Relaxed structures from a DFT study of an O vacancy near the interface of amorphous HfO2 on amorphous InGa3Zn2O8

They can include metastable forms and reference structures, such as a clean host or a free molecule. Learned potentials proposed many of the starting structures, and made any amorphous part.

A periodic cell (Ga60Hf80In20O319Zn40, charge +2), relaxed in HSE06:
519
Lattice="11 11 0 -11 11 0 0 0 25.96" pbc="T T T"
O 6.297 8.364 0.007
Ga 0.912 4.951 0.09
Ga 0.863 15.898 0.193
O 0.645 12.303 0.333
O 0.634 1.382 0.381
Ga 1.772 9.224 0.521
O 0.688 7.762 0.62
Ga -9.2 9.361 0.553
O -6.707 10.99 0.649
O 4.184 10.981 0.644
O 4.527 5.733 0.725
O 4.523 16.768 0.735
O 0.555 19.034 0.795
O 3.464 8.445 0.882
O -7.553 8.471 0.901
Zn -6.249 12.889 0.998
Zn 4.723 12.883 0.962
O -0.741 16.859 0.956
In -1.239 2.456 1.079
O -0.768 5.648 1.064
In -1.283 13.481 1.095
O -3.313 10 1.278
O 7.679 9.96 1.32
O 1.841 5.448 1.666
O -3.812 5.82 1.721
Zn -3.747 11.882 1.68
Zn 7.282 11.861 1.687
O 1.816 16.505 1.691
O -3.816 16.865 1.721
Zn -3.965 7.931 1.754
Zn 7.075 7.969 1.8
In 9.756 9.829 1.845
In -1.267 9.916 1.823
O -1.89 7.797 1.87
O 0.958 10.264 1.872
O -9.992 10.368 1.929
Ga -6.516 9.78 2.086
Ga 4.475 9.761 2.066
Ga -9.618 12.288 2.145
Ga 1.373 12.257 2.096
O -4.77 13.611 2.136
O 6.176 13.583 2.143
Zn 5.695 15.546 2.143
Zn -5.275 15.573 2.104
O -7.861 13.016 2.182
O 3.115 13.009 2.17
Ga 0.546 6.681 2.291
Ga 0.489 17.779 2.272
O 0.559 3 2.438
In 3.486 6.744 2.425
O 0.561 13.989 2.382
In 3.449 17.766 2.444
O -1.96 18.8 2.351
O -1.669 11.907 2.479
O 9.342 11.864 2.457
Ga -2.108 16.621 2.549
O -2.157 3.622 2.586
Ga -2.127 5.459 2.563
O -2.111 14.735 2.567
Zn 2.622 3.824 2.708
Zn 2.6 14.826 2.694
O -5.787 8.074 2.842
O 5.203 8.075 2.855
O 5.735 11.035 2.96
O -5.248 11.05 2.976
O 1.708 7.845 3.072
O 1.7 18.859 3.14
O 4.234 4.906 3.367
O 3.306 10.165 3.429
O 4.199 15.906 3.365
O -7.68 10.161 3.458
O -0.434 5.784 3.589
Zn -3.446 13.858 3.643
O -0.412 16.778 3.554
Ga 1.512 9.637 3.688
Ga -9.514 9.661 3.73
Zn -6.978 11.995 3.719
Zn 4.03 12.006 3.684
Zn 7.504 13.755 3.664
Ga 0.184 4.05 3.933
O -0.841 9.584 3.918
Ga 0.144 15.05 3.875
O 1.127 11.674 4.022
O -0.725 20.658 3.986
O -9.836 11.74 4.081
O -2.851 6.115 4.224
O -2.823 17.069 4.301
Ga -4.261 10.649 4.449
Ga 6.715 10.643 4.444
In -1.958 7.945 4.523
In -0.938 11.791 4.516
In 10.075 11.804 4.503
In -1.962 18.972 4.504
O 1.91 4.291 4.562
O -3.896 8.876 4.594
O 1.878 15.251 4.555
Ga -5.576 7.884 4.696
Ga 5.425 7.876 4.705
O 7.077 8.885 4.663
O 3.448 6.907 4.855
O -2.993 11.97 4.931
O 7.988 11.983 4.912
O 3.467 17.9 4.87
O -0.744 13.938 5.038
O 6.547 14.62 5.043
O -0.763 2.964 5.062
O -4.419 14.584 5.082
Ga 3.478 5.069 5.16
Ga 3.428 16.055 5.152
O -7.327 12.94 5.294
O 3.659 12.932 5.271
Ga -3.788 5.214 5.528
O 1.557 9.252 5.53
Ga -3.793 16.202 5.553
O 1.602 20.305 5.582
O 5.873 6.435 5.709
O -5.078 6.473 5.712
O -5.125 11.209 5.966
O 5.85 11.231 5.952
In -9.109 12.223 6.036
In 1.878 12.217 6.001
Ga 2.743 8.024 6.116
Ga 2.752 19.029 6.117
Zn -5.944 13.902 6.173
Zn 5.04 13.911 6.161
O -6.431 8.695 6.314
O 4.552 8.693 6.315
O -1.274 7.886 6.462
O -0.202 11.3 6.53
O -1.273 18.9 6.452
O -0.212 0.327 6.552
Zn 0.021 9.295 6.72
Zn 0.009 20.322 6.694
Ga -0.559 3.395 6.834
O 4.072 4.534 6.831
Ga -3.561 12.081 6.768
Ga 7.42 12.08 6.76
Ga -0.552 14.391 6.808
O 4.058 15.539 6.82
Ga -6.265 10.372 7.108
Ga 4.723 10.373 7.097
O -3.042 5.177 7.23
O 1.045 2.626 7.325
O -0.459 5.142 7.308
O 1.034 13.593 7.323
O -0.458 16.135 7.288
O -3.056 16.187 7.265
Zn -5.347 7.239 7.418
Zn 5.65 7.233 7.41
O -7.977 10.992 7.393
O 2.995 10.966 7.361
O 6.311 13.325 7.547
O -1.923 2.324 7.582
Ga -1.884 6.606 7.636
O -4.681 13.312 7.562
O -1.912 13.314 7.567
Ga -1.882 17.613 7.615
O 2.034 7.45 7.705
O 2.046 18.433 7.7
O -2.683 10.747 7.775
O 8.301 10.756 7.766
O -3.592 7.64 8.227
O 7.393 7.651 8.219
Ga -1.081 11.64 8.194
Ga 9.901 11.646 8.2
Zn 0.921 5.905 8.29
Zn 0.918 16.906 8.275
O -5.211 10.392 8.59
O 5.779 10.413 8.575
In -3.323 3.61 8.67
O 0.401 9.825 8.665
In -3.314 14.607 8.673
O 0.405 20.821 8.662
Ga 4.21 4.676 8.769
Ga 7.435 9.418 8.843
Ga 4.202 15.678 8.763
O -6.459 6.668 8.886
O 4.54 6.665 8.884
Ga -3.551 9.41 8.852
Ga -8.8 10.345 8.916
Ga 2.202 10.344 8.911
Zn 1.778 2.663 9.028
Zn 1.784 13.655 9.022
O -7.227 13.883 9.149
O 3.775 13.88 9.141
O -0.804 6.905 9.216
Zn -5.52 12.532 9.177
Zn 5.474 12.533 9.172
O -0.806 17.901 9.201
Ga 2.849 7.4 9.444
Ga 2.846 18.399 9.44
O -4.987 15.647 9.546
O 6.012 15.652 9.533
O 2.37 5.476 9.595
O -7.541 9.182 9.589
O 3.462 9.184 9.583
O 2.371 16.471 9.586
Ga -0.277 8.704 10.024
O -9.045 11.789 9.98
O 1.965 11.782 9.983
O -1.086 11.996 10.028
O 9.896 11.995 10.031
Ga -0.285 19.704 10.01
O -2.054 9.331 10.127
O 8.937 9.331 10.114
O -3.818 13.06 10.088
O 7.169 13.068 10.091
In -4.684 6.646 10.196
In 6.323 6.649 10.184
O -2.147 4.173 10.439
O -2.137 15.168 10.434
O -4.575 8.836 10.475
O 6.415 8.847 10.471
O 1.341 7.849 10.598
O 1.332 18.843 10.588
Ga -1.452 5.876 10.682
Ga -6.134 9.883 10.687
Ga 4.854 9.886 10.699
Ga -1.448 16.874 10.671
O 1.108 3.165 10.757
O -6.167 11.701 10.761
O 4.829 11.703 10.764
O 1.132 14.154 10.763
Ga -2.685 11.941 11.004
Ga 8.3 11.948 11.013
Zn -10.52 11.466 11.138
Zn 0.488 11.466 11.144
O -2.86 6.868 11.171
In -7.666 13.006 11.196
In 3.332 13.008 11.205
O -2.854 17.869 11.159
Ga 1.84 4.817 11.402
Ga 1.85 15.824 11.395
Zn -3.737 14.481 11.568
Zn 7.253 14.486 11.577
O 3.53 4.03 11.684
O -0.028 5.344 11.69
Ga -3.051 8.816 11.678
Ga 7.945 8.821 11.668
O 3.543 15.034 11.678
O -0.023 16.333 11.679
O 0.09 20.616 11.842
O -5.896 6.678 11.884
O 5.105 6.679 11.87
O 0.102 9.619 11.85
In -0.711 3.152 12.033
In -0.698 14.147 12.026
O -3.31 10.699 12.201
O 7.69 10.699 12.21
O -6.462 9.38 12.402
O 4.512 9.377 12.408
Ga 4.73 5.063 12.517
Ga 1.152 8.056 12.496
O -2.598 13.104 12.489
O 8.379 13.108 12.501
Ga 4.732 16.061 12.532
Ga 1.142 19.056 12.482
O 0.017 1.306 12.835
O 2.111 6.345 12.816
O 2.11 17.344 12.801
O -8.156 11.974 12.923
O 0.045 12.305 12.851
O 2.878 11.998 12.962
O -4.792 15.089 12.97
O 6.217 15.104 12.992
Zn -5.29 8.065 13.207
Zn 5.697 8.062 13.201
O 1.291 3.752 13.332
O 1.306 14.76 13.339
O -0.394 7.438 13.415
O -3.387 8.263 13.37
O 7.6 8.258 13.356
O -0.405 18.432 13.397
Zn -0.584 10.418 13.48
Zn 10.398 10.422 13.471
Zn -7.541 10.24 13.627
Zn 3.46 10.238 13.658
O -1.286 4.21 13.803
O -1.272 15.204 13.795
Hf 0.25 5.544 13.857
Hf 0.255 16.55 13.85
O 2.121 19.632 14.049
Hf 1.603 1.98 14.089
O 2.12 8.63 14.075
Hf -3.563 11.797 14.084
Hf 7.43 11.804 14.1
Hf 1.617 13.003 14.105
O 4.296 5.254 14.36
O 4.289 16.251 14.37
Zn -2.054 7.527 14.544
Zn -2.08 18.493 14.522
Hf 3.184 6.935 14.712
O -2.066 10.679 14.729
O 8.931 10.684 14.74
O -5.24 13.009 14.719
O 5.755 13.029 14.733
Hf 3.193 17.947 14.7
O -6.055 7.942 14.99
O 4.921 7.955 14.982
Hf -5.293 15.001 15.036
O -10.485 10.744 15.076
O 0.495 10.707 15.107
Hf 5.707 15.018 15.061
O 1.656 5.697 15.35
O -4.846 10.61 15.294
O 6.122 10.623 15.301
O -2.482 13.13 15.324
O 8.509 13.135 15.343
O 1.661 16.714 15.339
O -7.693 10.596 15.527
O -7.917 13.467 15.491
O 3.077 13.501 15.531
O -3.702 5.06 15.609
O -0.928 5.959 15.607
O 3.291 10.608 15.561
O -3.699 16.051 15.568
O -0.93 16.957 15.597
O 0.474 2.138 15.769
Hf -1.889 4.106 15.786
O 0.491 13.107 15.795
Hf -1.888 15.102 15.769
Hf -1.041 11.826 16.116
Hf 9.967 11.837 16.118
Hf -6.365 11.969 16.12
Hf 4.611 12.001 16.125
O -2.991 7.94 16.186
Hf 1.589 9.441 16.19
Hf -9.408 9.452 16.16
O -3.053 18.901 16.157
Hf -4.804 8.854 16.451
Hf 6.162 8.857 16.456
O 2.712 7.666 16.62
O 2.728 18.68 16.597
O 0.005 19.103 16.716
O 0.001 8.101 16.774
O -0.052 4.086 17.027
O -5.575 14.927 17.03
O -0.048 15.093 17.018
Hf 0.669 17.188 17.046
Hf 1.854 2.966 17.14
Hf 0.652 6.176 17.053
O 5.413 14.921 17.059
Hf 1.838 13.957 17.184
O 5.469 7.168 17.549
O 10.111 10.375 17.519
O -5.49 7.169 17.563
O -0.898 10.383 17.55
O -5.022 12.177 17.634
O -2.557 4.256 17.71
O 5.922 12.173 17.651
O -2.564 15.281 17.687
Hf -1.859 19.493 17.739
Hf -4.155 5.59 17.829
Hf -1.847 8.488 17.812
Hf -4.158 16.624 17.784
O -1.464 1.803 17.91
O -6.032 9.693 17.939
O 7.486 9.688 17.921
O 2.193 10.05 17.948
O -8.806 10.077 17.903
O -1.46 12.842 17.884
O 3.473 12.845 17.927
O -7.471 12.864 17.885
O 2.174 4.825 17.976
O -3.499 9.675 17.975
O 4.95 9.666 18.013
O 2.163 15.818 17.995
Hf -7.298 8.079 18.429
O 1.085 1.759 18.547
Hf 3.668 8.067 18.46
O 1.032 12.719 18.617
O -2.752 6.82 18.698
O -2.764 17.847 18.67
Hf -5.691 13.815 18.788
Hf 5.265 13.812 18.823
Hf -0.944 3.615 18.881
O -0.246 5.748 18.893
Hf -0.967 14.668 18.866
O -0.25 16.775 18.881
O 1.659 7.505 19.046
O 1.675 18.525 18.992
Hf 6.387 10.902 19.242
Hf -4.556 10.937 19.252
Hf 10.068 11.388 19.285
Hf -8.324 11.498 19.315
Hf -0.879 11.455 19.265
Hf 2.638 11.468 19.37
O -4.924 15.758 19.404
O 6.084 15.726 19.453
O -0.864 19.446 19.553
O 3.837 6.428 19.685
O -0.87 8.416 19.67
O 3.839 17.423 19.655
O -4.054 13.065 19.804
O 6.889 13.066 19.828
Hf 1.795 5.591 19.864
Hf 1.785 16.642 19.895
O -6.358 11.909 20.001
O 4.591 11.905 20.031
O -7.71 9.397 20.104
O 8.341 10.79 20.137
O 3.205 9.352 20.207
O -10.199 10.766 20.162
O -2.556 10.785 20.188
O -2.16 15.537 20.232
O 0.732 3.883 20.272
O -2.143 4.48 20.259
O 0.747 10.713 20.252
O 0.724 14.925 20.281
Hf -1.536 6.46 20.445
O -6.78 14.408 20.414
O 4.176 14.423 20.447
Hf -1.538 17.507 20.42
O -1.102 2.055 20.479
O -1.158 13.123 20.481
Hf 0.98 19.766 20.506
Hf 0.977 8.705 20.621
O 6.126 9.731 20.987
O -4.803 9.769 21.012
Hf 4.8 5.276 21.133
O -8.639 12.619 21.147
O 2.318 12.614 21.175
Hf 4.712 16.311 21.177
O 0.423 6.675 21.282
O -2.945 7.673 21.32
Hf -3.328 14.223 21.285
Hf 7.576 14.267 21.286
O 0.414 17.8 21.257
O -2.938 18.689 21.317
Hf 0.569 2.347 21.546
Hf 0.541 13.392 21.539
O 2.684 5.435 21.705
O 2.649 16.598 21.735
Hf -2.885 9.589 21.829
Hf 8.108 9.626 21.825
Hf -6.632 9.048 21.874
Hf 4.385 9.004 21.896
O -0.738 20.524 21.938
O -4.403 4.893 22.003
O 5.305 7.14 22.019
O -5.706 7.182 22.006
Hf -6.765 12.988 21.975
Hf 4.192 12.981 21.996
O -4.321 15.88 21.959
O 2.285 19.442 22.158
O 2.236 8.264 22.298
O -0.505 9.205 22.289
O -1.908 5.708 22.444
O -1.847 16.708 22.433
O 4.179 10.934 22.537
O -6.788 10.964 22.53
O -4.734 13.124 22.498
O 6.204 13.127 22.521
Hf -3.781 6.661 22.928
O -6.695 14.941 22.881
O 4.189 14.935 22.908
Hf -3.742 17.655 22.921
O -2.342 2.869 22.959
Hf 1.693 6.504 23.003
O -2.28 13.844 22.974
O 0.473 3.593 23.122
O 0.475 14.568 23.137
Hf 1.618 17.772 23.063
O 0.394 1.001 23.258
O 0.366 12.039 23.252
O -3.745 8.686 23.516
O 7.235 8.675 23.515
O -2.295 10.776 23.493
O 8.648 10.767 23.509
Hf -0.349 21.185 23.746
Hf -1.403 4.44 23.905
Hf -0.303 10.299 23.854
Hf -1.368 15.446 23.909
O 0.297 19.224 23.947
O -6.716 8.935 24.018
O 4.278 8.901 24.027
O -7.841 12.73 24.039
O 3.111 12.657 24.074
O 3.149 6.304 24.371
Hf -3.87 13.197 24.395
Hf 7.09 13.187 24.408
O 3.106 17.376 24.393
O 5.825 5.932 24.465
O -5.227 5.956 24.458
O 0.211 6.056 24.545
O 0.32 16.824 24.531
Hf 3.896 10.824 24.555
Hf -7.101 10.873 24.559
Hf 1.263 2.232 24.665
O -2.538 6.427 24.729
O -4.918 11.301 24.675
O 6.018 11.288 24.706
Hf 1.258 13.277 24.672
O -2.472 17.48 24.698
Hf 4.201 4.447 24.754
O 1.727 10.055 24.844
Hf 4.136 15.501 24.769
O -9.089 10.3 24.956
O -2.97 3.872 25.132
Hf -3.508 9.98 25.13
O -2.963 14.901 25.108
Hf 7.485 9.955 25.157
Hf 4.658 7.42 25.349
O 2.332 3.891 25.394
Hf -6.378 7.467 25.356
O -5.56 13.971 25.408
O 5.406 14.014 25.398
Hf -0.812 18.386 25.396
O -0.297 3.566 25.512
O -1.296 9.329 25.479
O 2.332 14.864 25.487
O -1.406 20.42 25.518
O -0.322 14.529 25.554
Zn -3.903 5.388 25.82
Zn -3.776 16.479 25.825
Hf -1.142 7.276 25.865
O -4.69 8.377 25.941
O -2.752 12.263 25.865
O 8.201 12.255 25.874
